Relaxed surfaces of SrBa3Mo2Ta2O12 (Pn-3m)

Miller indices refer to the conventional cell with roughly a = 8.2 Å. A slab's termination, or an adsorbate's site, needn't be the most stable one. Unless it was free, the lattice is the bulk crystal's, which may come from another functional.

A (100) slab (12 Ba, 8 Mo, 48 O, 4 Sr and 8 Ta atoms), relaxed in r2SCAN with the first 40 atoms held:
80
Lattice="8.172 0 0 0 8.172 0 0 0 30.1418" pbc="T T F"
O 4.073 0.013 11.98
Sr 2.043 2.043 12.026
Ba 6.129 2.043 12.026
O 0.013 4.073 11.98
Ba 2.043 6.129 12.026
Ba 6.129 6.129 12.026
O 0.013 0.013 12.072
O 4.073 4.073 12.072
O 1.992 0.015 14.049
O 0.015 1.992 14.049
O 4.071 2.094 14.049
O 2.094 4.071 14.049
Ta 0 0 14.066
Mo 4.086 0 14.066
Mo 0 4.086 14.066
Ta 4.086 4.086 14.066
O 6.078 4.101 14.082
O 4.101 6.078 14.082
O 8.157 6.18 14.082
O 6.18 8.157 14.082
Ba 2.043 2.043 16.105
Ba 6.129 2.043 16.105
O 4.099 4.099 16.059
Ba 2.043 6.129 16.105
Sr 6.129 6.129 16.105
O 8.159 8.159 16.059
O 8.159 4.099 16.151
O 4.099 8.159 16.151
Mo 0 0 18.145
Ta 4.086 0 18.145
Ta 0 4.086 18.145
Mo 4.086 4.086 18.145
O 6.18 4.101 18.129
O 8.157 6.078 18.129
O 4.101 6.18 18.129
O 6.078 8.157 18.129
O 2.094 0.015 18.162
O 4.071 1.992 18.162
O 0.015 2.094 18.162
O 1.992 4.071 18.162
O 4.129 4.129 7.877
O 8.129 8.129 7.877
Ba 2.043 2.043 8.029
Ba 6.129 2.043 8.004
O 8.162 4.096 7.975
Ba 2.043 6.129 8.004
O 4.096 8.162 7.975
Sr 6.129 6.129 8.253
Mo 4.088 4.088 9.932
O 6.187 4.097 9.95
O 8.161 6.071 9.95
O 4.097 6.187 9.95
O 6.071 8.161 9.95
Mo 8.17 8.17 9.932
O 2.092 0.021 9.957
Ta 4.077 0.009 9.951
O 4.065 1.994 9.957
O 0.021 2.092 9.957
Ta 0.009 4.077 9.951
O 1.994 4.065 9.957
O 0.015 0.015 20.211
O 4.08 0.006 20.171
O 0.006 4.08 20.171
O 4.071 4.071 20.211
Ba 6.129 2.043 20.264
Ba 2.043 6.129 20.264
Ba 6.129 6.129 20.271
Sr 2.043 2.043 20.367
Ta 0.01 0.01 22.083
Ta 4.076 4.076 22.083
O 1.985 0.032 22.164
Mo 4.086 0 22.166
O 6.212 0.013 22.2
O 0.032 1.985 22.164
O 4.054 2.101 22.164
Mo 0 4.086 22.166
O 2.101 4.054 22.164
O 6.046 4.073 22.2
O 4.073 6.046 22.2
O 0.013 6.212 22.2

A (310) slab (24 Ba, 16 Mo, 96 O, 8 Sr and 16 Ta atoms, net moment 0.2 μB), relaxed in r2SCAN with the first 60 atoms held:
160
Lattice="8.172 0 0 0 25.8381 0 0 0 26.1225" pbc="T T F"
O 6.078 2.586 11.137
O 2.094 15.505 11.137
Mo 0 2.577 11.158
O 2.094 2.567 11.178
Ta 4.086 2.577 11.158
Sr 2.043 9.036 11.158
Ba 6.129 9.036 11.158
Mo 0 15.496 11.158
Ta 4.086 15.496 11.158
O 6.078 15.486 11.178
Ba 2.043 21.955 11.158
Sr 6.129 21.955 11.158
O 0.015 0.595 11.835
O 4.071 0.692 11.803
O 0.013 7.096 11.755
O 4.073 7.125 11.842
O 8.157 13.514 11.835
O 4.101 13.611 11.803
O 4.099 20.044 11.842
O 8.159 20.015 11.755
Ba 2.043 5.159 12.448
Ba 6.129 5.159 12.448
Ta 0 11.619 12.448
O 1.992 11.599 12.437
Mo 4.086 11.619 12.448
Ba 2.043 18.078 12.448
Ba 6.129 18.078 12.448
Ta 0 24.538 12.448
Mo 4.086 24.538 12.448
O 6.18 24.518 12.437
O 6.18 11.639 12.459
O 1.992 24.558 12.459
O 0.013 3.223 13.141
O 4.073 3.194 13.054
O 4.071 9.627 13.093
O 0.015 9.723 13.061
O 4.099 16.113 13.054
O 8.159 16.142 13.141
O 4.101 22.546 13.093
O 8.157 22.642 13.061
Sr 2.043 1.282 13.738
Ba 6.129 1.282 13.738
Mo 0 7.742 13.738
Ta 4.086 7.742 13.738
O 2.094 7.751 13.718
Ba 2.043 14.201 13.738
Sr 6.129 14.201 13.738
Mo 0 20.661 13.738
Ta 4.086 20.661 13.738
O 6.078 20.67 13.718
O 6.078 7.733 13.759
O 2.094 20.652 13.759
O 8.159 12.261 14.336
O 0.013 25.18 14.336
O 8.157 5.761 14.415
O 4.101 5.857 14.383
O 4.099 12.29 14.423
O 0.015 18.68 14.415
O 4.071 18.776 14.383
O 4.073 25.209 14.423
O 0.029 24.646 7.756
O 4.078 12.087 8.048
O 4.158 24.926 7.992
O 0.08 18.394 8.147
O 8.129 5.469 8.158
O 6.121 10.37 8.6
Ba 1.939 3.855 8.695
Mo 8.059 10.151 8.724
O 2.065 10.286 8.732
Ta 3.99 10.379 8.738
Ba 6.268 16.748 8.7
Mo 8.134 23.202 8.734
O 6.148 23.136 8.804
O 2.105 23.188 8.756
Ta 4.08 23.262 8.769
Sr 6.305 3.925 8.962
Sr 1.898 16.821 8.96
O 8.14 2.089 9.137
O 0.043 14.971 9.14
O 4.131 8.413 9.172
O 0.03 21.303 9.169
O 4.136 21.286 9.164
O 4.101 2.066 9.256
O 0.148 8.339 9.263
O 4.058 15.019 9.267
Ba 2.042 0.151 9.537
Ba 6.136 0.189 9.492
Ba 2.02 13.06 9.637
Ba 6.047 13.032 9.733
Ta 0.016 19.372 9.736
Ta 0.041 6.434 9.767
O 2.027 6.395 9.892
O 6.187 6.445 9.882
Mo 4.121 6.581 9.919
O 2.021 19.348 9.908
O 6.191 19.379 9.861
Mo 4.113 19.491 9.915
O 4.123 4.509 10.521
O 4.078 10.864 10.536
O 8.142 11.07 10.467
O 0.004 23.861 10.515
O 8.164 4.586 10.627
O 4.082 17.435 10.552
O 0.014 17.511 10.609
O 4.128 23.769 10.554
Ba 2.066 23.457 14.915
Ta 0.017 3.847 15.048
O 2.004 3.856 15.048
Mo 4.1 3.892 15.039
O 6.191 3.873 15.041
Ba 2.029 10.44 15.037
Ba 6.139 10.456 15.027
O 1.993 16.787 15.04
Mo 4.088 16.79 15.022
O 6.177 16.765 15.053
Ta 8.16 16.789 15.054
Ba 6.084 23.389 15.055
O 4.058 1.892 15.604
O 8.146 8.512 15.636
O 4.124 14.81 15.552
O 0.041 1.949 15.68
O 4.096 8.274 15.739
O 4.043 21.25 15.714
O 8.153 14.907 15.75
O 0.077 21.206 15.784
Sr 2.082 19.171 16.169
O 2.11 0.054 16.278
O 6.086 0.086 16.301
Sr 6.275 6.288 16.332
O 6.113 13.046 16.281
O 2.051 13.062 16.313
Mo 0.02 0.011 16.429
Mo 8.163 12.914 16.445
Ta 4.079 13.016 16.429
Ba 6.058 19.28 16.439
Ta 4.102 0.044 16.472
Ba 2.035 6.329 16.493
O 8.146 4.432 16.906
O 0.041 17.479 16.902
O 4.174 23.939 16.907
O 4.171 4.558 17.006
O 8.143 11.03 16.994
O 4.024 11.122 16.996
O 4.025 17.465 16.991
O 0.089 23.747 17.083
Ta 0.004 8.99 17.434
Mo 4.131 9.272 17.415
Ba 2.137 2.579 17.503
Ba 6.047 2.633 17.527
O 1.976 9.086 17.505
O 6.126 9.097 17.516
Ba 6.047 15.535 17.527
Ba 2.121 15.59 17.546
Ta 0.16 21.922 17.498
Mo 3.564 22.118 17.477
O 4.081 0.94 18.105
O 8.084 7.269 18.065
O 4.094 13.936 18.057
O 1.802 21.111 18.064
O 6.813 21.226 18.189

A (310) slab (24 Ba, 16 Mo, 96 O, 8 Sr and 16 Ta atoms, net moment 0.1 μB), relaxed in r2SCAN with the first 60 atoms held:
160
Lattice="8.172 0 0 0 25.8381 0 0 0 26.1225" pbc="T T F"
O 6.078 2.586 11.137
O 2.094 15.505 11.137
Mo 0 2.577 11.158
O 2.094 2.567 11.178
Ta 4.086 2.577 11.158
Sr 2.043 9.036 11.158
Ba 6.129 9.036 11.158
Mo 0 15.496 11.158
Ta 4.086 15.496 11.158
O 6.078 15.486 11.178
Ba 2.043 21.955 11.158
Sr 6.129 21.955 11.158
O 0.015 0.595 11.835
O 4.071 0.692 11.803
O 0.013 7.096 11.755
O 4.073 7.125 11.842
O 8.157 13.514 11.835
O 4.101 13.611 11.803
O 4.099 20.044 11.842
O 8.159 20.015 11.755
Ba 2.043 5.159 12.448
Ba 6.129 5.159 12.448
Ta 0 11.619 12.448
O 1.992 11.599 12.437
Mo 4.086 11.619 12.448
Ba 2.043 18.078 12.448
Ba 6.129 18.078 12.448
Ta 0 24.538 12.448
Mo 4.086 24.538 12.448
O 6.18 24.518 12.437
O 6.18 11.639 12.459
O 1.992 24.558 12.459
O 0.013 3.223 13.141
O 4.073 3.194 13.054
O 4.071 9.627 13.093
O 0.015 9.723 13.061
O 4.099 16.113 13.054
O 8.159 16.142 13.141
O 4.101 22.546 13.093
O 8.157 22.642 13.061
Sr 2.043 1.282 13.738
Ba 6.129 1.282 13.738
Mo 0 7.742 13.738
Ta 4.086 7.742 13.738
O 2.094 7.751 13.718
Ba 2.043 14.201 13.738
Sr 6.129 14.201 13.738
Mo 0 20.661 13.738
Ta 4.086 20.661 13.738
O 6.078 20.67 13.718
O 6.078 7.733 13.759
O 2.094 20.652 13.759
O 8.159 12.261 14.336
O 0.013 25.18 14.336
O 8.157 5.761 14.415
O 4.101 5.857 14.383
O 4.099 12.29 14.423
O 0.015 18.68 14.415
O 4.071 18.776 14.383
O 4.073 25.209 14.423
O 0.02 24.62 7.754
O 4.073 12.069 8.031
O 4.155 24.886 7.988
O 0.071 18.376 8.147
O 8.123 5.455 8.163
O 6.115 10.349 8.613
Ba 6.226 16.781 8.637
Ba 1.938 3.838 8.687
Mo 8.067 10.138 8.732
O 2.067 10.267 8.734
Ta 3.996 10.373 8.737
Mo 8.139 23.178 8.739
O 6.146 23.116 8.823
O 2.098 23.161 8.762
Ta 4.082 23.217 8.781
Sr 1.919 16.841 8.903
Sr 6.298 3.908 8.955
O 8.139 2.092 9.145
O 0.139 8.32 9.248
O 4.123 8.391 9.173
O 0.041 14.938 9.162
O 0.017 21.276 9.185
O 4.13 21.269 9.215
O 4.105 2.073 9.254
O 4.064 14.965 9.281
Ba 2.061 0.11 9.522
Ba 6.122 0.15 9.475
Ba 2.032 13.073 9.633
Ba 6.049 13.053 9.715
Ta 0.004 19.343 9.739
Ta 0.035 6.425 9.768
Mo 4.094 19.368 9.776
O 2.028 6.387 9.891
O 6.18 6.432 9.889
Mo 4.114 6.575 9.919
O 2.026 19.29 9.896
O 6.177 19.299 9.858
O 4.119 4.511 10.528
O 4.075 10.857 10.536
O 8.145 11.065 10.464
O 4.08 17.409 10.51
O 0.005 23.863 10.515
O 8.162 4.577 10.633
O 0.017 17.485 10.615
O 4.119 23.789 10.552
Ba 2.068 23.441 14.909
Ta 0.017 3.851 15.049
O 2.009 3.86 15.045
Mo 4.102 3.895 15.04
O 6.187 3.875 15.041
Ba 2.031 10.452 15.045
Ba 6.141 10.466 15.035
O 1.993 16.787 15.043
Mo 4.087 16.79 15.025
Ba 6.081 23.375 15.05
O 6.175 16.766 15.055
Ta 8.159 16.791 15.056
O 4.058 1.909 15.594
O 8.147 8.504 15.637
O 4.123 14.81 15.554
O 0.043 1.952 15.676
O 4.097 8.27 15.732
O 8.15 14.909 15.747
O 4.031 21.258 15.741
O 0.08 21.213 15.784
Sr 2.087 19.18 16.164
O 2.11 0.063 16.271
O 6.089 0.096 16.296
Sr 6.298 6.313 16.348
O 6.103 13.041 16.283
O 2.056 13.061 16.312
Mo 0.021 0.014 16.421
Mo 8.16 12.921 16.446
Ta 4.077 13.018 16.435
Ba 6.053 19.285 16.435
Ta 4.103 0.036 16.464
Ba 2.039 6.341 16.503
O 8.147 4.433 16.904
O 0.038 17.477 16.903
O 4.176 23.952 16.913
O 4.171 4.552 16.991
O 8.136 11.012 16.998
O 4.016 11.116 16.996
O 4.024 17.47 16.992
O 0.086 23.757 17.077
Ta 0.016 8.996 17.432
Mo 4.143 9.265 17.413
Ba 2.136 2.571 17.505
Ba 6.051 2.624 17.528
O 1.982 9.079 17.501
O 6.123 9.068 17.515
Ba 6.047 15.537 17.526
Ba 2.119 15.593 17.545
Ta 0.158 21.931 17.498
Mo 3.553 22.13 17.5
O 4.082 0.949 18.092
O 8.09 7.269 18.066
O 4.092 13.937 18.063
O 1.792 21.116 18.075
O 6.807 21.239 18.185

A (210) slab (18 Ba, 12 Mo, 72 O, 6 Sr and 12 Ta atoms, net moment 3.8 μB), relaxed in r2SCAN with the first 52 atoms held:
120
Lattice="8.172 0 0 0 18.2675 0 0 0 26.7622" pbc="T T F"
Mo 0 3.645 11.597
O 2.094 3.638 11.619
Ta 4.086 3.645 11.597
O 6.078 3.651 11.575
O 0.013 8.203 11.55
O 4.073 8.244 11.632
Ta 0 12.778 11.597
O 1.992 12.757 11.589
Mo 4.086 12.778 11.597
O 6.18 12.8 11.605
O 4.099 17.313 11.562
O 8.159 17.354 11.644
O 0.015 1.779 12.547
O 4.071 1.869 12.502
Ba 2.043 6.384 12.51
Ba 6.129 6.384 12.51
O 4.071 10.898 12.517
O 0.015 10.988 12.472
Ba 2.043 15.517 12.51
Sr 6.129 15.517 12.51
O 1.992 0.01 13.43
O 4.073 4.523 13.387
Mo 0 9.123 13.422
O 2.094 9.129 13.4
Ta 4.086 9.123 13.422
O 6.078 9.116 13.444
O 8.159 13.681 13.375
O 6.18 18.235 13.414
Ta 0 18.256 13.422
Mo 4.086 18.256 13.422
O 0.013 4.564 13.469
O 4.099 13.722 13.457
Sr 2.043 2.728 14.335
Ba 6.129 2.728 14.335
O 4.101 7.347 14.327
Ba 2.043 11.862 14.335
Ba 6.129 11.862 14.335
O 4.101 16.376 14.342
O 8.157 16.466 14.297
O 8.157 7.257 14.372
O 0.013 0.891 15.2
O 1.992 5.445 15.239
Ta 0 5.467 15.247
Mo 4.086 5.467 15.247
O 4.099 10.001 15.212
Mo 0 14.601 15.247
Ta 4.086 14.601 15.247
O 6.078 14.607 15.225
O 4.073 0.932 15.283
O 6.18 5.488 15.255
O 8.159 10.042 15.294
O 2.094 14.594 15.269
O 2.233 11.201 7.638
O 1.804 2.065 7.687
O 6.326 2.109 7.703
O 5.862 11.134 7.711
Mo 4.133 1.938 7.93
Mo 0.011 11.025 7.925
Ta 8.153 1.71 8.154
O 8.115 6.077 8.164
Ta 4.031 10.817 8.185
O 4.095 15.321 8.171
O 8.156 15.43 8.176
Ba 1.995 13.848 8.748
Ba 2.044 4.69 8.802
Ba 6.16 13.832 8.767
O 8.148 0.043 8.883
O 0.052 9.086 8.942
O 3.974 9.166 8.934
O 4.116 18.229 8.945
Sr 6.211 4.704 9.065
Ta 8.166 7.275 9.605
O 4.102 2.787 9.735
O 8.15 2.786 9.668
Mo 4.079 7.237 9.735
O 0 11.893 9.732
O 4.033 11.887 9.689
Ta 4.091 16.43 9.667
Mo 8.162 16.386 9.735
O 1.98 7.222 9.828
O 6.175 7.231 9.817
O 2.051 16.423 9.879
O 6.134 16.394 9.936
Ba 2.126 0.813 10.737
Ba 6.049 0.798 10.749
O 4.115 5.384 10.657
O 8.139 5.504 10.748
Ba 6.207 9.921 10.713
O 8.162 14.564 10.733
Sr 1.91 9.807 10.793
O 4.115 14.666 10.771
O 4.034 3.646 15.956
O 0.015 3.609 16.066
O 4.053 12.773 16.095
O 0.047 12.739 16.307
Ba 6.092 17.319 16.338
Ba 2.054 17.277 16.414
Sr 6.105 8.036 16.49
Ba 2.107 8.089 16.505
O 2.032 1.896 16.921
Mo 0.006 1.698 17.048
O 6.126 1.901 16.962
O 4.144 6.235 17.019
Ta 8.156 10.742 16.998
O 8.152 6.189 17.051
Mo 4.114 10.822 17.111
O 6.221 11.124 17.146
O 4.062 15.281 17.081
O 0.056 15.36 17.147
Ta 4.077 1.748 17.154
O 1.946 11.01 17.198
Sr 2.042 13.65 17.534
Ba 2.094 4.452 17.841
Ba 6.164 13.776 17.781
O 4.079 0.078 17.881
Ba 6.071 4.464 17.867
O 8.059 9.137 17.868
O 4.229 9.171 17.889
O 8.165 0.319 18.103
O 4.071 3.023 18.568

A (210) slab (18 Ba, 12 Mo, 72 O, 6 Sr and 12 Ta atoms, net moment 3 μB), relaxed in r2SCAN with the first 52 atoms held:
120
Lattice="8.172 0 0 0 18.2675 0 0 0 26.7622" pbc="T T F"
Mo 0 3.645 11.597
O 2.094 3.638 11.619
Ta 4.086 3.645 11.597
O 6.078 3.651 11.575
O 0.013 8.203 11.55
O 4.073 8.244 11.632
Ta 0 12.778 11.597
O 1.992 12.757 11.589
Mo 4.086 12.778 11.597
O 6.18 12.8 11.605
O 4.099 17.313 11.562
O 8.159 17.354 11.644
O 0.015 1.779 12.547
O 4.071 1.869 12.502
Ba 2.043 6.384 12.51
Ba 6.129 6.384 12.51
O 4.071 10.898 12.517
O 0.015 10.988 12.472
Ba 2.043 15.517 12.51
Sr 6.129 15.517 12.51
O 1.992 0.01 13.43
O 4.073 4.523 13.387
Mo 0 9.123 13.422
O 2.094 9.129 13.4
Ta 4.086 9.123 13.422
O 6.078 9.116 13.444
O 8.159 13.681 13.375
O 6.18 18.235 13.414
Ta 0 18.256 13.422
Mo 4.086 18.256 13.422
O 0.013 4.564 13.469
O 4.099 13.722 13.457
Sr 2.043 2.728 14.335
Ba 6.129 2.728 14.335
O 4.101 7.347 14.327
Ba 2.043 11.862 14.335
Ba 6.129 11.862 14.335
O 4.101 16.376 14.342
O 8.157 16.466 14.297
O 8.157 7.257 14.372
O 0.013 0.891 15.2
O 1.992 5.445 15.239
Ta 0 5.467 15.247
Mo 4.086 5.467 15.247
O 4.099 10.001 15.212
Mo 0 14.601 15.247
Ta 4.086 14.601 15.247
O 6.078 14.607 15.225
O 4.073 0.932 15.283
O 6.18 5.488 15.255
O 8.159 10.042 15.294
O 2.094 14.594 15.269
O 2.232 11.2 7.639
O 1.805 2.062 7.686
O 6.328 2.109 7.7
O 5.863 11.134 7.711
Mo 4.129 1.937 7.925
Mo 0.01 11.024 7.925
Ta 8.154 1.709 8.153
O 8.114 6.076 8.161
Ta 4.031 10.818 8.185
O 4.095 15.319 8.173
O 8.156 15.429 8.177
Ba 1.996 13.849 8.748
Ba 2.047 4.687 8.803
Ba 6.158 13.833 8.766
O 8.147 0.042 8.884
O 0.051 9.085 8.941
O 3.974 9.167 8.933
O 4.116 18.226 8.943
Sr 6.208 4.699 9.064
Ta 8.165 7.272 9.602
O 4.103 2.783 9.73
O 8.151 2.784 9.668
Mo 4.08 7.236 9.734
O 0 11.893 9.734
O 4.033 11.888 9.688
Ta 4.09 16.431 9.669
Mo 8.161 16.385 9.737
O 1.981 7.223 9.826
O 6.175 7.231 9.815
O 2.051 16.421 9.879
O 6.134 16.393 9.937
O 4.116 5.382 10.646
Ba 2.128 0.815 10.737
Ba 6.047 0.801 10.749
O 8.139 5.503 10.746
Ba 6.207 9.919 10.71
O 8.162 14.563 10.735
Sr 1.91 9.802 10.789
O 4.115 14.664 10.774
O 4.04 3.62 15.998
O 0.017 3.619 16.075
O 4.052 12.76 16.095
O 0.046 12.739 16.309
Ba 6.08 17.347 16.338
Ba 2.059 17.303 16.414
Sr 6.108 7.982 16.462
Ba 2.106 8.053 16.473
O 2.028 1.893 16.931
O 6.129 1.897 16.971
O 8.147 6.222 17.04
Ta 8.156 10.751 16.991
Mo 0.003 1.702 17.054
O 4.149 6.271 17.064
Mo 4.116 10.824 17.1
O 6.201 11.136 17.119
O 4.06 15.263 17.087
Ta 4.073 1.765 17.162
O 1.967 11.015 17.169
O 0.061 15.346 17.154
Sr 2.038 13.676 17.539
Ba 2.12 4.463 17.841
Ba 6.171 13.8 17.786
O 4.079 0.07 17.862
Ba 6.044 4.475 17.867
O 4.218 9.249 17.942
O 8.05 9.169 17.89
O 8.169 0.307 18.094
O 4.069 2.999 18.606
